Relaxed crystal structures

YNb27V26C54 (P-3m1), relaxed in PBEsol:
{"group": "P-3m1", "cell": {"a": 9.173, "c": 14.833}, "sites": [["Y", "1a", 0, 0, 0], ["V", "6g", 0.3392, 0, 0], ["V", "2d", "1/3", "2/3", -0.0003], ["V", "6i", 0.889, 0.111, 0.3345], ["V", "6i", 0.5552, 0.4448, 0.334], ["V", "6i", 0.2228, 0.7772, 0.3342], ["Nb", "1b", 0, 0, 0.5], ["Nb", "6h", 0.3333, 0, 0.5], ["Nb", "2d", "1/3", "2/3", 0.5004], ["Nb", "6i", 0.1123, 0.8877, 0.1702], ["Nb", "6i", 0.4443, 0.5557, 0.1674], ["Nb", "6i", 0.7758, 0.2242, 0.1699], ["C", "6i", 0.8818, 0.1182, 0.0843], ["C", "6i", 0.5558, 0.4442, 0.0794], ["C", "6i", 0.2226, 0.7774, 0.0786], ["C", "2c", 0, 0, 0.2569], ["C", "12j", 0.3342, 0, 0.2568], ["C", "2d", "1/3", "2/3", 0.2561], ["C", "2d", "1/3", "2/3", 0.7395], ["C", "6i", 0.1112, 0.8888, 0.4119], ["C", "6i", 0.4441, 0.5559, 0.4121], ["C", "6i", 0.778, 0.222, 0.4121]]}

PaNb27V26C54 (P-3m1), relaxed in PBEsol:
{"group": "P-3m1", "cell": {"a": 9.185, "c": 14.861}, "sites": [["Pa", "1a", 0, 0, 0], ["V", "6g", 0.3446, 0, 0], ["V", "2d", "1/3", "2/3", -0.0004], ["V", "6i", 0.8893, 0.1107, 0.3352], ["V", "6i", 0.5541, 0.4459, 0.3337], ["V", "6i", 0.2233, 0.7767, 0.3346], ["Nb", "1b", 0, 0, 0.5], ["Nb", "6h", 0.333, 0, 0.5], ["Nb", "2d", "1/3", "2/3", 0.5008], ["Nb", "6i", 0.1136, 0.8864, 0.174], ["Nb", "6i", 0.4442, 0.5558, 0.1676], ["Nb", "6i", 0.7754, 0.2246, 0.1699], ["C", "6i", 0.8817, 0.1183, 0.0848], ["C", "6i", 0.5559, 0.4441, 0.0799], ["C", "6i", 0.2229, 0.7771, 0.0792], ["C", "2c", 0, 0, 0.2584], ["C", "12j", 0.3352, 0.0006, 0.2576], ["C", "2d", "1/3", "2/3", 0.2563], ["C", "2d", "1/3", "2/3", 0.7384], ["C", "6i", 0.1113, 0.8887, 0.4122], ["C", "6i", 0.444, 0.556, 0.4126], ["C", "6i", 0.778, 0.222, 0.4123]]}

YScNb18V18C38 (R-3), relaxed in r2SCAN:
{"group": "R-3", "cell": {"a": 13.447, "c": 14.99}, "sites": [["Y", "3a", 0, 0, 0], ["Sc", "3b", 0, 0, 0.5], ["V", "18f", 0.2697, 0.1082, -0.0004], ["V", "18f", 0.0514, 0.4185, 0.0005], ["V", "18f", 0.525, 0.2104, -0.0003], ["Nb", "18f", 0.2621, 0.1052, 0.5014], ["Nb", "18f", 0.7915, 0.3151, 0.5036], ["Nb", "18f", 0.4189, 0.3687, 0.5018], ["C", "6c", 0, 0, 0.2565], ["C", "18f", 0.7968, 0.3146, 0.2478], ["C", "18f", 0.2089, 0.6841, 0.2559], ["C", "18f", 0.0532, 0.4218, 0.254], ["C", "18f", 0.1594, 0.2641, 0.256], ["C", "18f", 0.2635, 0.1058, 0.2552], ["C", "18f", 0.4228, 0.3707, 0.2557]]}

YTaNb26V26C54 (P-3m1), relaxed in PBEsol:
{"group": "P-3m1", "cell": {"a": 9.174, "c": 14.831}, "sites": [["Y", "1a", 0, 0, 0], ["V", "6g", 0.3391, 0, 0], ["V", "2d", "1/3", "2/3", -0.0002], ["V", "6i", 0.8887, 0.1113, 0.3342], ["V", "6i", 0.5552, 0.4448, 0.3341], ["V", "6i", 0.2225, 0.7775, 0.3343], ["Ta", "1b", 0, 0, 0.5], ["Nb", "6h", 0.3336, 0, 0.5], ["Nb", "2d", "1/3", "2/3", 0.5004], ["Nb", "6i", 0.1123, 0.8877, 0.1701], ["Nb", "6i", 0.4444, 0.5556, 0.1675], ["Nb", "6i", 0.7758, 0.2242, 0.1699], ["C", "6i", 0.8818, 0.1182, 0.0843], ["C", "6i", 0.5558, 0.4442, 0.0793], ["C", "6i", 0.2227, 0.7773, 0.0787], ["C", "2c", 0, 0, 0.2569], ["C", "12j", 0.3341, 0, 0.2569], ["C", "2d", "1/3", "2/3", 0.2561], ["C", "2d", "1/3", "2/3", 0.7396], ["C", "6i", 0.1108, 0.8892, 0.4123], ["C", "6i", 0.4441, 0.5559, 0.4121], ["C", "6i", 0.778, 0.222, 0.4121]]}

YTiNb26V26C54 (P-3m1), relaxed in PBEsol:
{"group": "P-3m1", "cell": {"a": 9.167, "c": 14.825}, "sites": [["Y", "1a", 0, 0, 0], ["V", "6g", 0.3395, 0, 0], ["V", "2d", "1/3", "2/3", 0.0001], ["V", "6i", 0.8901, 0.1099, 0.3354], ["V", "6i", 0.5546, 0.4454, 0.3342], ["V", "6i", 0.223, 0.777, 0.3339], ["Ti", "1b", 0, 0, 0.5], ["Nb", "6h", 0.3315, 0, 0.5], ["Nb", "2d", "1/3", "2/3", 0.5001], ["Nb", "6i", 0.1125, 0.8875, 0.1704], ["Nb", "6i", 0.4441, 0.5559, 0.1675], ["Nb", "6i", 0.7759, 0.2241, 0.1702], ["C", "6i", 0.8817, 0.1183, 0.0844], ["C", "6i", 0.5557, 0.4443, 0.0796], ["C", "6i", 0.2225, 0.7775, 0.0785], ["C", "2c", 0, 0, 0.2569], ["C", "12j", 0.3341, 0, 0.2572], ["C", "2d", "1/3", "2/3", 0.2565], ["C", "2d", "1/3", "2/3", 0.7391], ["C", "6i", 0.1095, 0.8905, 0.4131], ["C", "6i", 0.4442, 0.5558, 0.4123], ["C", "6i", 0.7781, 0.2219, 0.4121]]}

ScZrNb18V18C38 (R-3), relaxed in r2SCAN:
{"group": "R-3", "cell": {"a": 13.424, "c": 14.964}, "sites": [["Zr", "3a", 0, 0, 0], ["Sc", "3b", 0, 0, 0.5], ["V", "18f", 0.2685, 0.1072, 0.0005], ["V", "18f", 0.0509, 0.4183, 0.0005], ["V", "18f", 0.5253, 0.2103, -0.0002], ["Nb", "18f", 0.2623, 0.105, 0.5007], ["Nb", "18f", 0.7916, 0.3154, 0.5032], ["Nb", "18f", 0.42, 0.3686, 0.5007], ["C", "6c", 0, 0, 0.2562], ["C", "18f", 0.794, 0.3151, 0.2503], ["C", "18f", 0.2089, 0.6843, 0.2559], ["C", "18f", 0.053, 0.4218, 0.2542], ["C", "18f", 0.1591, 0.2639, 0.2558], ["C", "18f", 0.2635, 0.1057, 0.2552], ["C", "18f", 0.4219, 0.3697, 0.2554]]}

LuTiNb26V26C54 (P-3m1), relaxed in PBEsol:
{"group": "P-3m1", "cell": {"a": 9.158, "c": 14.81}, "sites": [["Lu", "1a", 0, 0, 0], ["V", "6g", 0.3379, 0, 0], ["V", "2d", "1/3", "2/3", 0.0002], ["V", "6i", 0.8899, 0.1101, 0.3351], ["V", "6i", 0.555, 0.445, 0.334], ["V", "6i", 0.2228, 0.7772, 0.3337], ["Ti", "1b", 0, 0, 0.5], ["Nb", "6h", 0.3316, 0, 0.5], ["Nb", "2d", "1/3", "2/3", 0.5001], ["Nb", "6i", 0.1122, 0.8878, 0.1694], ["Nb", "6i", 0.4442, 0.5558, 0.1674], ["Nb", "6i", 0.7764, 0.2236, 0.1693], ["C", "6i", 0.8835, 0.1165, 0.0827], ["C", "6i", 0.5557, 0.4443, 0.0792], ["C", "6i", 0.2226, 0.7774, 0.0784], ["C", "2c", 0, 0, 0.2567], ["C", "12j", 0.3338, 0, 0.2568], ["C", "2d", "1/3", "2/3", 0.2564], ["C", "2d", "1/3", "2/3", 0.7404], ["C", "6i", 0.1095, 0.8905, 0.413], ["C", "6i", 0.4442, 0.5558, 0.4121], ["C", "6i", 0.7781, 0.2219, 0.4119]]}
